Relaxed point defects in Ag4CdGe2S7 (Cc)

Each is one defect in a periodic cell, named by the atoms that it adds and removes. Nearby atoms may have rearranged, and its site needn't be the most stable one. Unless it was free, the lattice is the bulk crystal's, which may come from another functional.

Ge in place of one Cd atom (Ag24Cd5Ge13S42, charge +2), loosely relaxed in r2SCAN:
84
Lattice="-0.6033 0 10.5685 8.7842 -10.2547 -0.011 8.7842 10.2547 -0.011" pbc="T T T"
S 11.647 -5.772 0.337
S 2.88 -2.289 0.335
S 11.634 1.061 0.292
Ag 12.585 -1.296 0.649
Ag 12.551 5.601 0.624
Ag 3.759 2.144 0.742
S 6.783 5.564 1.029
S 15.536 2.155 1.074
S 6.791 -1.008 1.172
Ge 7.342 1.196 1.52
S 10.602 4.319 1.644
Cd 7.401 8.035 1.603
Cd 7.409 -5.684 1.659
S 10.62 -2.56 1.656
S 1.792 0.889 1.673
Ge 11.099 2.237 2.029
Ge 11.069 -4.663 2.131
Ge 2.263 -1.202 2.13
S 5.444 -4.279 2.531
S 5.598 2.306 2.507
S 14.192 -0.983 2.578
Ge 14.718 1.156 2.885
Ge 6.032 4.602 2.861
Ge 5.925 -2.169 3.008
S 9.147 1.211 2.958
S 9.389 -5.626 3.237
S 9.375 8.042 3.2
Ag 9.741 -1.342 3.638
S 12.788 2.217 3.647
Ag 9.745 -8.189 3.683
S 12.884 -4.745 3.664
S 4.04 -1.141 3.719
Ag 9.771 5.509 3.661
S 7.435 -8.83 4.512
S 7.485 4.792 4.51
Ag 13.345 -2.372 4.649
S 7.483 -1.98 4.556
Ag 13.336 4.582 4.598
Ag 4.634 1.115 4.798
Ag 8.511 2.567 5.079
Ag 8.442 -4.258 5.218
Ag 8.447 9.451 5.164
S 11.36 -1.117 5.536
S 2.604 2.321 5.605
S 11.346 5.749 5.604
Ag 12.254 -5.576 6.048
Ag 3.445 -2.154 6.014
Ag 12.22 1.23 5.969
S 6.426 -5.55 6.349
S 15.245 -2.167 6.323
S 6.522 1.291 6.5
Cd 7.084 -7.975 6.913
S 10.296 -4.277 6.937
S 1.484 -0.861 6.932
S 10.257 2.553 6.878
Cd 7.097 5.685 6.924
Cd 7.073 -1.196 6.964
Ge 10.783 -2.181 7.365
Ge 1.956 1.225 7.392
Ge 10.775 4.636 7.393
S 13.903 0.961 7.831
S 5.096 -2.445 7.917
S 5.155 4.372 7.967
Ge 14.452 -1.17 8.15
Ge 5.634 -4.592 8.192
Ge 5.568 2.231 8.258
S 9.085 -8.009 8.475
S 9.108 -1.171 8.461
S 9.085 5.608 8.496
S 12.557 -2.217 8.91
Ag 9.501 1.374 8.888
S 12.548 4.564 8.939
Ag 9.473 8.168 8.928
Ag 9.446 -5.457 8.957
S 3.729 1.164 9.002
S 7.14 -4.805 9.822
S 7.18 8.853 9.776
Ag 13.068 2.205 9.941
Ag 12.986 -4.502 9.988
Ag 4.305 -1.149 10.023
S 7.21 1.923 9.974
Ag 8.17 -9.418 10.444
Ag 8.345 -2.689 10.366
Ag 8.195 4.224 10.455

Ge in place of one Cd atom (Ag24Cd5Ge13S42, charge +1, atomic moments summing to 0.7 μB), relaxed in r2SCAN:
84
Lattice="-0.6033 0 10.5685 8.7842 -10.2547 -0.011 8.7842 10.2547 -0.011" pbc="T T T"
S 11.645 -5.776 0.327
S 2.879 -2.306 0.324
S 11.619 1.073 0.326
Ag 12.578 -1.273 0.658
Ag 3.799 2.138 0.703
Ag 12.54 5.58 0.65
S 15.547 2.15 1.069
S 6.779 5.549 1.05
S 6.774 -1.091 1.15
S 10.614 -2.563 1.64
Ge 7.44 1.215 1.563
S 10.59 4.281 1.648
Cd 7.395 8.003 1.61
Cd 7.395 -5.682 1.663
S 1.82 0.877 1.651
Ge 11.072 -4.66 2.118
Ge 2.275 -1.216 2.122
Ge 11.095 2.203 2.115
S 5.532 2.361 2.544
S 5.424 -4.326 2.565
S 14.203 -0.978 2.581
Ge 14.741 1.161 2.889
Ge 5.993 4.581 2.877
Ge 5.933 -2.195 2.951
S 9.391 -5.631 3.225
S 9.361 1.182 3.199
S 9.379 8.038 3.193
Ag 9.76 -8.199 3.649
Ag 9.754 -1.379 3.642
Ag 9.767 5.492 3.646
S 12.87 -4.678 3.655
S 4.039 -1.182 3.704
S 12.851 2.237 3.667
S 7.462 -8.832 4.513
S 7.468 -1.993 4.536
S 7.47 4.817 4.511
Ag 13.333 4.594 4.647
Ag 13.35 -2.334 4.666
Ag 4.569 1.123 4.704
Ag 8.502 2.605 5.141
Ag 8.453 -4.24 5.199
Ag 8.464 9.445 5.161
S 11.358 -1.108 5.565
S 2.571 2.328 5.599
S 11.326 5.749 5.616
Ag 12.229 -5.564 5.988
Ag 3.45 -2.158 6.014
Ag 12.235 1.248 5.959
S 15.252 -2.15 6.337
S 6.443 -5.552 6.363
S 6.474 1.285 6.367
Cd 7.089 -7.984 6.916
S 10.283 -4.269 6.939
Cd 7.078 -1.162 6.936
S 1.488 -0.858 6.935
S 10.28 2.548 6.923
Cd 7.103 5.689 6.924
Ge 10.776 -2.177 7.385
Ge 1.963 1.231 7.397
Ge 10.767 4.636 7.413
S 13.903 0.967 7.849
S 5.112 -2.438 7.909
S 5.119 4.405 7.888
Ge 5.64 -4.584 8.196
Ge 14.443 -1.168 8.163
Ge 5.594 2.261 8.154
S 9.084 -8.013 8.482
S 9.099 -1.155 8.465
S 9.076 5.607 8.517
S 12.555 -2.229 8.927
S 3.746 1.187 8.942
Ag 9.446 1.411 8.946
S 12.553 4.581 8.948
Ag 9.467 8.171 8.925
Ag 9.447 -5.452 8.956
S 7.139 -4.818 9.827
S 7.111 1.946 9.824
S 7.173 8.852 9.787
Ag 13.012 -4.536 9.982
Ag 4.295 -1.123 10.014
Ag 13.044 2.216 9.962
Ag 8.332 -2.689 10.353
Ag 8.178 -9.425 10.451
Ag 8.179 4.149 10.466
